Relaxed surfaces of RhFe3 (Fm-3m)

Miller indices refer to the conventional cell with roughly a = 5.9 Å. A slab's termination, or an adsorbate's site, needn't be the most stable one. Unless it was free, the lattice is the bulk crystal's, which may come from another functional.

A (110) slab (15 Fe and 5 Rh atoms, net moment 49.3 μB), relaxed in r2SCAN:
20
Lattice="4.1449 0 0 0 5.8618 0 0 0 22.6298" pbc="T T F"
Rh 0 0 7.237
Fe 2.072 1.477 7.169
Fe 0 2.931 7.154
Fe 2.072 4.384 7.169
Fe 2.072 0 9.241
Fe 0 1.468 9.244
Rh 2.072 2.931 9.227
Fe 0 4.393 9.244
Rh 0 0 11.315
Fe 2.072 1.459 11.315
Fe 0 2.931 11.315
Fe 2.072 4.403 11.315
Fe 2.072 0 13.389
Fe 0 1.468 13.386
Rh 2.072 2.931 13.403
Fe 0 4.393 13.386
Rh 0 0 15.393
Fe 2.072 1.477 15.461
Fe 0 2.931 15.476
Fe 2.072 4.384 15.461

A (111) slab (12 Fe and 4 Rh atoms, net moment 39 μB), relaxed in r2SCAN with the first 6 atoms held:
16
Lattice="4.1449 0 0 -2.0725 3.5896 0 0 0 27.0311" pbc="T T F"
Fe 0 0 11.4
Rh 0 2.393 12.246
Fe 2.072 1.197 13.093
Fe 0 0 13.939
Fe 0 2.393 14.785
Rh 2.072 1.197 15.631
Fe 0 2.393 7.402
Fe 2.072 1.197 8.134
Rh 0 0 8.791
Fe 0 2.393 9.742
Fe 2.072 1.197 10.566
Fe 0 0 16.459
Fe 0 2.393 17.324
Fe 2.072 1.197 18.256
Rh 0 0 18.929
Fe 0 2.393 19.701

A (331) slab (48 Fe and 16 Rh atoms, net moment 157.9 μB), relaxed in r2SCAN:
64
Lattice="4.1449 0 0 0 18.0672 0 0 0 25.0983" pbc="T T F"
Fe 0 2.705 7.366
Fe 2.072 1.228 7.57
Fe 0 10.397 7.641
Rh 2.072 8.978 7.939
Rh 0 17.965 7.951
Fe 0 7.555 8.18
Fe 2.072 16.537 8.183
Fe 2.072 6.148 8.502
Fe 0 15.159 8.513
Fe 2.072 13.778 8.811
Fe 0 4.8 8.893
Rh 2.072 3.342 9.063
Rh 0 12.399 9.214
Fe 2.072 10.996 9.413
Fe 0 1.876 9.542
Fe 0 9.519 9.844
Fe 2.072 0.44 9.878
Fe 2.072 8.085 10.204
Fe 0 17.091 10.236
Rh 0 6.665 10.527
Rh 2.072 15.662 10.529
Fe 2.072 5.223 10.86
Fe 0 14.258 10.895
Fe 0 3.803 11.188
Fe 2.072 12.836 11.194
Fe 2.072 2.38 11.505
Fe 0 11.411 11.542
Rh 2.072 9.999 11.847
Rh 0 0.954 11.901
Fe 0 8.577 12.211
Fe 2.072 17.59 12.222
Fe 2.072 7.135 12.533
Fe 0 16.162 12.565
Fe 0 5.707 12.877
Fe 2.072 14.721 12.887
Rh 2.072 4.276 13.197
Rh 0 13.298 13.252
Fe 0 2.85 13.594
Fe 2.072 11.886 13.556
Fe 2.072 1.427 13.91
Fe 0 10.462 13.905
Fe 0 0.007 14.239
Fe 2.072 9.039 14.203
Rh 0 7.635 14.569
Rh 2.072 16.632 14.572
Fe 2.072 6.206 14.862
Fe 0 15.212 14.894
Fe 0 4.79 15.22
Fe 2.072 13.778 15.255
Fe 2.072 3.354 15.557
Fe 0 12.301 15.685
Rh 2.072 10.898 15.884
Rh 0 1.888 16.035
Fe 2.072 0.43 16.205
Fe 0 9.519 16.287
Fe 2.072 8.138 16.586
Fe 0 17.149 16.596
Fe 0 6.76 16.915
Fe 2.072 15.743 16.918
Rh 2.072 5.332 17.147
Rh 0 14.319 17.159
Fe 0 4.002 17.528
Fe 2.072 12.9 17.457
Fe 2.072 2.525 17.732

A (100) slab (12 Fe and 4 Rh atoms, net moment 40.2 μB), relaxed in r2SCAN with the first 8 atoms held:
16
Lattice="4.1449 0 0 0 4.1449 0 0 0 24.5981" pbc="T T F"
Fe 2.072 0 10.101
Fe 0 2.072 10.101
Rh 0 0 11.566
Fe 2.072 2.072 11.566
Fe 2.072 0 13.032
Fe 0 2.072 13.032
Fe 0 0 14.497
Rh 2.072 2.072 14.497
Fe 2.072 0 7.226
Fe 0 2.072 7.226
Fe 0 0 8.576
Rh 2.072 2.072 8.588
Fe 2.072 0 16
Fe 0 2.072 16
Rh 0 0 17.336
Fe 2.072 2.072 17.425

A (210) slab (48 Fe and 16 Rh atoms, net moment 159.5 μB), relaxed in r2SCAN:
64
Lattice="5.8618 0 0 0 13.1073 0 0 0 24.8259" pbc="T T F"
Fe 1.445 1.944 7.286
Fe 4.416 1.944 7.286
Fe 2.931 0.026 7.829
Rh 0 0.014 7.887
Rh 2.931 6.587 7.929
Fe 0 6.788 7.961
Fe 1.464 11.131 8.438
Fe 4.398 11.131 8.438
Fe 1.44 4.646 8.466
Fe 4.422 4.646 8.466
Fe 2.931 9.105 8.99
Fe 0 2.658 9.116
Rh 2.931 2.679 9.107
Rh 0 9.168 9.124
Fe 1.468 0.662 9.8
Fe 4.394 0.662 9.8
Fe 1.472 7.218 9.838
Fe 4.39 7.218 9.838
Fe 0 11.78 10.412
Rh 2.931 11.775 10.39
Fe 2.931 5.231 10.454
Rh 0 5.252 10.465
Fe 1.464 3.284 11.117
Fe 4.397 3.284 11.117
Fe 1.469 9.818 11.061
Fe 4.393 9.818 11.061
Rh 0 1.313 11.745
Fe 2.931 1.318 11.744
Fe 0 7.871 11.797
Rh 2.931 7.872 11.793
Fe 1.468 5.905 12.435
Fe 4.394 5.905 12.435
Fe 1.463 12.445 12.391
Fe 4.399 12.445 12.391
Rh 0 10.479 13.033
Fe 2.931 10.48 13.029
Fe 0 3.925 13.082
Rh 2.931 3.93 13.08
Fe 1.466 1.959 13.709
Fe 4.395 1.959 13.709
Fe 1.462 8.532 13.765
Fe 4.4 8.532 13.765
Fe 0 0.012 14.372
Rh 0 6.575 14.436
Fe 2.931 6.57 14.413
Rh 2.931 13.098 14.361
Fe 1.463 4.581 15.026
Fe 4.399 4.581 15.026
Fe 1.459 11.133 14.988
Fe 4.403 11.133 14.988
Rh 0 2.564 15.719
Fe 2.931 2.585 15.71
Rh 2.931 9.182 15.702
Fe 0 9.245 15.836
Fe 1.491 0.597 16.36
Fe 4.371 0.597 16.36
Fe 1.467 7.22 16.388
Fe 4.395 7.22 16.388
Rh 2.931 5.229 16.939
Fe 2.931 11.562 16.865
Rh 0 11.764 16.896
Fe 0 5.217 16.997
Fe 1.485 3.299 17.54
Fe 4.376 3.299 17.54

A (211) slab (27 Fe and 9 Rh atoms, net moment 89.1 μB), relaxed in r2SCAN:
36
Lattice="4.1449 0 0 0 10.1529 0 0 0 23.9123" pbc="T T F"
Fe 0 2.675 7.217
Fe 0 7.717 7.246
Rh 0 0.116 7.301
Fe 0 5.178 7.283
Fe 2.072 1.689 8.317
Fe 2.072 4.184 8.31
Rh 2.072 6.74 8.318
Fe 2.072 9.284 8.299
Fe 0 8.457 9.537
Fe 0 0.867 9.587
Rh 0 3.388 9.572
Fe 0 5.921 9.579
Fe 2.072 7.604 10.733
Rh 2.072 10.146 10.741
Fe 2.072 2.542 10.768
Fe 2.072 5.069 10.76
Fe 0 9.3 11.941
Fe 0 1.692 11.956
Fe 0 4.237 11.971
Rh 0 6.769 11.956
Fe 2.072 0.843 13.144
Rh 2.072 3.391 13.172
Fe 2.072 5.933 13.179
Fe 2.072 8.468 13.152
Fe 0 2.517 14.325
Fe 0 7.616 14.333
Rh 0 10.15 14.34
Fe 0 5.08 14.375
Fe 2.072 1.695 15.595
Fe 2.072 4.253 15.614
Rh 2.072 6.797 15.594
Fe 2.072 9.353 15.603
Rh 0 3.268 16.611
Fe 0 8.359 16.629
Fe 0 0.709 16.695
Fe 0 5.82 16.666
